Relaxed structures from a DFT study of interstitial N in Al2O3 (R-3c)

They can include metastable forms, forms that only their symmetry keeps from distorting, and reference structures, such as a clean host or a free molecule. Many lattices were held, and may come from another functional. Learned potentials proposed many of the starting structures, and made any amorphous part.

A supercell with the defect (76 Al, 1 N and 114 O atoms, net moment 1 μB), relaxed in HSE06:
191
Lattice="4.7596 10.9917 -4.3321 7.1393 -9.6178 -4.3321 -11.8989 -1.374 -4.3321" pbc="T T T"
Al 0.002 -0.019 -11.082
Al -2.372 1.373 -10.589
Al 2.375 1.371 -10.594
Al 0.002 -2.756 -10.526
O -3.101 -2.861 -9.753
O 1.457 -0.011 -9.757
O 1.652 2.858 -9.754
O -0.907 4.117 -9.752
O -3.106 -5.383 -9.744
O -0.919 -4.133 -9.727
O 1.658 -2.873 -9.728
O -0.731 -1.266 -9.745
O 4.033 -1.264 -9.745
O -3.302 -0.003 -9.747
O 6.212 0.003 -9.75
O -0.72 1.259 -9.748
O 4.026 1.26 -9.75
O -3.093 2.852 -9.747
O -3.078 5.364 -9.745
O -5.353 6.891 -9.658
Al -4.758 -5.483 -8.903
Al 0.007 -5.506 -8.889
Al -2.384 -1.375 -8.902
Al 2.385 -1.375 -8.9
Al 7.149 -1.362 -8.912
Al -4.733 2.727 -8.902
Al 0.007 2.744 -8.912
Al 4.747 2.751 -8.902
Al -2.38 6.862 -8.903
Al -4.763 -8.235 -8.431
Al -2.377 -4.125 -8.417
Al 2.378 -4.122 -8.402
Al -4.762 -0.008 -8.425
Al 0.002 0.003 -8.429
Al 4.761 -0.001 -8.426
Al 9.514 -0.003 -8.371
Al -2.366 4.12 -8.425
Al 2.382 4.131 -8.421
Al -4.746 8.22 -8.418
O -3.847 -9.633 -7.596
O -1.66 -8.362 -7.581
O -6.41 -8.348 -7.588
O -4.03 -6.756 -7.583
O 0.721 -6.756 -7.572
O -6.214 -5.492 -7.581
O -1.46 -5.498 -7.572
O 3.301 -5.485 -7.57
O -4.03 -4.232 -7.582
O 0.726 -4.233 -7.57
O 5.489 -4.219 -7.584
O -6.413 -2.642 -7.584
O -1.653 -2.638 -7.582
O 3.11 -2.633 -7.576
O 7.88 -2.628 -7.586
O -3.839 -1.379 -7.587
O 0.921 -1.374 -7.584
O 5.688 -1.37 -7.584
O 10.479 -1.414 -7.58
O -6.41 -0.123 -7.581
O -1.651 -0.114 -7.59
O 3.11 -0.113 -7.588
O 7.869 -0.11 -7.575
O -4.022 1.476 -7.585
O 0.734 1.489 -7.594
O 5.49 1.483 -7.583
O -6.202 2.699 -7.565
O 3.302 2.744 -7.588
O -1.45 2.751 -7.589
O 8.054 2.759 -7.579
O -4.015 3.993 -7.573
O 0.735 4.014 -7.583
O 5.484 4.006 -7.576
O -1.64 5.606 -7.579
O 3.113 5.614 -7.572
O -3.818 6.856 -7.551
O 0.92 6.877 -7.58
O -6.397 8.071 -7.567
O -1.652 8.132 -7.581
O -4.039 9.72 -7.584
O 10.228 1.507 -7.548
O -6.383 5.481 -7.501
Al -2.372 1.375 -6.754
Al -7.125 -6.874 -6.74
Al -2.383 -6.872 -6.736
Al 2.374 -6.857 -6.736
Al 9.526 -2.764 -6.733
Al -4.764 -2.749 -6.743
Al -0.005 -2.745 -6.727
Al 4.762 -2.738 -6.737
Al -7.144 1.347 -6.727
Al 2.379 1.374 -6.749
Al 7.142 1.381 -6.736
Al -4.719 5.465 -6.703
Al 0.012 5.503 -6.741
Al 4.764 5.476 -6.72
Al -2.389 9.612 -6.74
Al 2.332 -9.587 -6.259
Al -4.756 -5.496 -6.257
Al 4.748 -5.479 -6.254
Al -7.144 -1.382 -6.26
Al -2.389 -1.372 -6.264
Al 2.378 -1.372 -6.257
Al 7.142 -1.374 -6.257
Al -9.512 2.742 -6.25
Al -4.759 2.732 -6.25
Al 4.764 2.722 -6.258
Al 0.004 2.761 -6.27
Al 7.171 6.836 -6.25
Al -2.37 6.872 -6.256
Al -0.008 -5.488 -6.243
Al 2.405 6.88 -6.243
O 4.374 8.894 -5.762
O 3.957 -9.677 -5.432
O 1.627 -8.11 -5.416
O 6.395 -8.05 -5.439
O -0.929 -6.866 -5.41
O 3.824 -6.852 -5.415
O -3.109 -5.604 -5.411
O 1.642 -5.594 -5.402
O 6.408 -5.571 -5.424
O -5.49 -4.012 -5.416
O -0.732 -4.003 -5.404
O 4.025 -4.001 -5.41
O -8.051 -2.745 -5.409
O -3.313 -2.745 -5.423
O 1.452 -2.742 -5.412
O 6.218 -2.74 -5.416
O -10.258 -1.495 -5.434
O -5.496 -1.487 -5.423
O -0.737 -1.482 -5.433
O 4.029 -1.484 -5.417
O -7.873 0.104 -5.413
O -3.122 0.118 -5.434
O 1.65 0.13 -5.441
O 6.411 0.108 -5.416
O -10.443 1.379 -5.415
O -5.689 1.365 -5.412
O -0.923 1.39 -5.447
O 3.838 1.359 -5.419
O -7.865 2.629 -5.405
O -3.106 2.643 -5.419
O 1.652 2.64 -5.425
O 6.417 2.623 -5.414
O -5.47 4.214 -5.387
O -0.724 4.243 -5.418
O 4.032 4.161 -5.397
O -3.291 5.496 -5.404
O 1.462 5.503 -5.414
O 6.236 5.455 -5.407
O 4.037 6.594 -5.351
O -0.719 6.77 -5.416
O 1.678 8.383 -5.417
Al 4.742 -8.229 -4.583
Al -2.385 -4.111 -4.569
Al 2.37 -4.109 -4.564
Al -9.526 -0.011 -4.577
Al -4.771 0.001 -4.583
Al -0.009 0.011 -4.627
Al 4.76 -0.007 -4.572
Al -2.372 4.131 -4.57
Al 2.368 4.113 -4.574
Al 4.912 7.969 -4.416
Al 2.371 -6.862 -4.088
Al -4.772 -2.755 -4.103
Al -0.006 -2.72 -4.065
Al 4.756 -2.75 -4.091
Al -7.15 1.375 -4.085
Al -2.399 1.402 -4.119
Al 2.387 1.374 -4.104
Al 4.752 5.371 -4.077
Al 0.001 5.513 -4.098
O -1.694 -2.833 -3.275
O -4.074 -1.248 -3.273
O 0.766 -1.189 -3.325
O -1.476 0.035 -3.328
O 3.301 -0.001 -3.25
O -4.05 1.278 -3.265
O 0.722 1.325 -3.277
O -1.661 2.882 -3.262
O 0.922 4.141 -3.255
O 3.111 -5.382 -3.244
O 0.914 -4.106 -3.217
O 3.108 -2.861 -3.246
O -6.236 0.004 -3.245
O 3.105 2.847 -3.24
O 3.11 5.35 -3.225
Al -2.464 -1.296 -2.469
Al 2.374 -1.379 -2.403
Al -0.015 2.812 -2.414
Al 0.027 0.151 -2.018
N -1.042 -1.031 -1.034
